Relaxed crystal structures

Lu2CoGe6 (Amm2), relaxed in r2SCAN:
{"group": "Amm2", "cell": {"a": 3.984, "b": 3.917, "c": 21.16}, "sites": [["Lu", "2a", 0, 0, 0], ["Lu", "2a", 0, 0, 0.3361], ["Co", "2b", 0.5, 0, 0.5582], ["Ge", "2a", 0, 0, 0.6135], ["Ge", "2a", 0, 0, 0.7312], ["Ge", "2b", 0.5, 0, 0.1144], ["Ge", "2b", 0.5, 0, 0.2329], ["Ge", "2b", 0.5, 0, 0.4519], ["Ge", "2b", 0.5, 0, 0.876]]}

Lu2CoGe6 (C2/m), relaxed in r2SCAN:
{"group": "C2/m", "cell": {"a": 7.794, "b": 7.875, "c": 10.826, "beta": 100.29}, "sites": [["Lu", "8j", 0.0824, 0.2502, 0.3333], ["Co", "4i", 0.8059, 0, 0.2212], ["Ge", "8j", 0.2797, 0.2331, 0.117], ["Ge", "4i", 0.0477, 0, 0.1178], ["Ge", "4i", 0.5124, 0, 0.1175], ["Ge", "4i", 0.1434, 0, 0.5682], ["Ge", "4i", 0.3583, 0, 0.4198]]}

Ba2PtGe3 (Fmmm), relaxed in r2SCAN:
{"group": "Fmmm", "cell": {"a": 8.689, "b": 9.975, "c": 15.049}, "sites": [["Ba", "8f", 0.25, 0.25, 0.25], ["Ba", "8h", 0, 0.2473, 0], ["Pt", "8i", 0, 0, 0.1672], ["Ge", "8i", 0, 0, 0.3313], ["Ge", "16n", 0.2466, 0, 0.0846]]}
